Relaxed point defects in PbTb2I2 (P-3m1)

Each is one defect in a periodic cell, named by the atoms that it adds and removes. Nearby atoms may have rearranged, and its site needn't be the most stable one. Unless it was free, the lattice is the bulk crystal's, which may come from another functional.

I in place of one Tb atom (I21Pb10Tb19, charge -4), relaxed in r2SCAN+rVV10:
50
Lattice="-10.9756 3.8021 0 -6.5854 -3.8021 -10.6615 -4.3902 -7.6041 10.6615" pbc="T T T"
Tb -15.388 -1.18 -8.987
I -13.202 -2.512 -7.175
I -17.579 -2.579 -7.072
I -15.208 1.156 -6.981
I -9.566 -3.329 -6.662
I -17.567 -5.13 -3.661
I -13.113 -5.018 -3.706
I -6.592 -1.263 -3.696
I -8.638 -5.141 -3.601
I -15.369 -1.327 -3.605
I -10.98 -1.207 -3.602
Tb -15.346 -6.376 -1.755
Tb -10.896 -6.344 -1.763
Tb -4.382 -2.541 -1.756
Tb -13.159 -2.593 -1.709
Tb -8.781 -2.515 -1.729
Tb -6.555 1.285 -1.726
Tb -10.988 1.369 -1.673
Tb -19.738 -6.351 -1.577
Tb -17.544 -2.673 -1.63
Pb -13.108 -7.632 -0.296
Pb -6.556 -3.809 -0.092
Pb -13.175 -0.03 -0.068
Pb -8.776 0.029 -0.058
Pb -4.341 0.008 -0.081
Pb -17.454 -7.663 0.029
Pb -15.269 -3.933 0.019
Pb -10.941 -3.815 -0.04
Pb -11.017 -11.31 0.098
Pb -8.866 -7.621 0.097
Tb -15.382 -1.353 1.586
Tb -10.962 -1.258 1.619
Tb -6.553 -1.242 1.572
Tb -17.612 -5.104 1.683
Tb -8.735 -5.038 1.669
Tb -2.231 -1.316 1.673
Tb -15.029 -8.941 1.775
Tb -12.955 -5.336 1.767
I -12.204 -8.161 2.87
I -4.525 -2.776 3.515
I -13.207 -2.494 3.509
I -8.65 -2.287 3.534
I -6.584 -6.356 3.589
I -15.413 -6.264 3.606
I -10.688 -5.252 3.955
I -17.544 -5.095 6.972
I -8.723 -5.113 7.031
I -4.27 -5.107 6.989
I -13.184 -5.037 7.056
Tb -6.518 -6.363 8.876

I in place of one Tb atom (I21Pb10Tb19, charge -3, atomic moments summing to 0.6 μB), relaxed in r2SCAN+rVV10:
50
Lattice="-10.9756 3.8021 0 -6.5854 -3.8021 -10.6615 -4.3902 -7.6041 10.6615" pbc="T T T"
Tb -15.393 -1.19 -8.968
I -13.212 -2.52 -7.15
I -17.591 -2.581 -7.07
I -15.237 1.162 -6.998
I -9.544 -3.272 -6.674
I -13.111 -5.058 -3.672
I -6.588 -1.25 -3.705
I -17.555 -5.132 -3.647
I -8.618 -5.126 -3.609
I -15.359 -1.338 -3.614
I -10.992 -1.213 -3.599
Tb -10.831 -6.326 -1.777
Tb -4.388 -2.549 -1.762
Tb -15.37 -6.364 -1.725
Tb -13.156 -2.593 -1.704
Tb -8.768 -2.513 -1.737
Tb -10.98 1.343 -1.683
Tb -19.742 -6.348 -1.593
Tb -17.52 -2.662 -1.637
Pb -13.107 -7.629 -0.288
Pb -6.565 -3.807 -0.081
Pb -13.176 -0.027 -0.065
Pb -8.777 0.031 -0.058
Pb -4.344 0.003 -0.081
Pb -17.475 -7.664 0.034
Pb -15.283 -3.915 0.034
Pb -10.932 -3.816 -0.041
Pb -11.028 -11.317 0.083
Pb -8.853 -7.619 0.09
Tb -15.379 -1.329 1.605
Tb -10.967 -1.257 1.63
Tb -6.552 -1.245 1.584
Tb -17.611 -5.107 1.708
Tb -8.743 -5.04 1.694
Tb -2.237 -1.314 1.686
Tb -15.09 -8.943 1.777
Tb -12.97 -5.275 1.779
I -12.179 -8.171 2.663
I -4.528 -2.745 3.533
I -13.215 -2.481 3.521
I -8.655 -2.297 3.538
I -6.581 -6.354 3.597
I -15.401 -6.277 3.615
I -10.709 -5.313 3.985
I -17.542 -5.12 6.954
I -8.696 -5.084 7.036
I -4.273 -5.107 6.994
I -13.177 -5.039 7.06
Tb -6.514 -6.429 8.861
Tb -10.944 -6.319 8.928

I in place of one Pb atom (I21Pb9Tb20, charge +3), relaxed in r2SCAN+rVV10:
50
Lattice="-10.9756 3.8021 0 -6.5854 -3.8021 -10.6615 -4.3902 -7.6041 10.6615" pbc="T T T"
Tb -15.186 -1.373 -8.879
I -8.729 -2.577 -7.111
I -4.456 -2.573 -7.107
I -17.566 -2.469 -7.119
I -13.124 -2.575 -7.003
I -13.173 -5.07 -3.651
I -8.768 -5.074 -3.658
I -17.511 -5.037 -3.7
I -15.347 -1.267 -3.651
I -10.961 -1.319 -3.693
I -6.579 -1.254 -3.641
Tb -19.575 -6.218 -1.799
Tb -4.39 -2.541 -1.753
Tb -10.985 1.05 -1.807
Tb -15.355 -6.305 -1.737
Tb -10.964 -6.318 -1.749
Tb -6.558 -6.31 -1.75
Tb -13.168 -2.57 -1.741
Tb -8.767 -2.576 -1.742
Tb -6.612 1.265 -1.747
Pb -17.576 -7.597 -0.01
Pb -13.17 -7.61 -0.013
Pb -8.79 -7.609 -0.009
Pb -15.367 -3.793 -0.01
Pb -10.975 -3.802 -0.011
Pb -6.584 -3.81 -0.013
Pb -13.161 0.006 -0.013
Pb -8.78 0.008 -0.012
Pb -4.376 -0.006 -0.015
Tb -15.34 -8.867 1.722
Tb -17.559 -5.065 1.73
Tb -13.185 -5.025 1.719
Tb -8.781 -5.033 1.718
Tb -15.393 -1.296 1.727
Tb -10.987 -1.283 1.723
Tb -6.595 -1.294 1.714
Tb -10.968 -8.655 1.784
Tb -2.378 -1.384 1.776
I -15.369 -6.351 3.622
I -6.602 -6.34 3.629
I -13.177 -2.527 3.635
I -8.778 -2.53 3.625
I -10.991 -6.282 3.665
I -4.442 -2.57 3.674
I -8.824 -5.022 6.985
I -4.387 -5.138 7.095
I -17.491 -5.032 7.082
I -13.226 -5.025 7.09
Tb -6.765 -6.231 8.856
I -15.366 -3.801 10.648
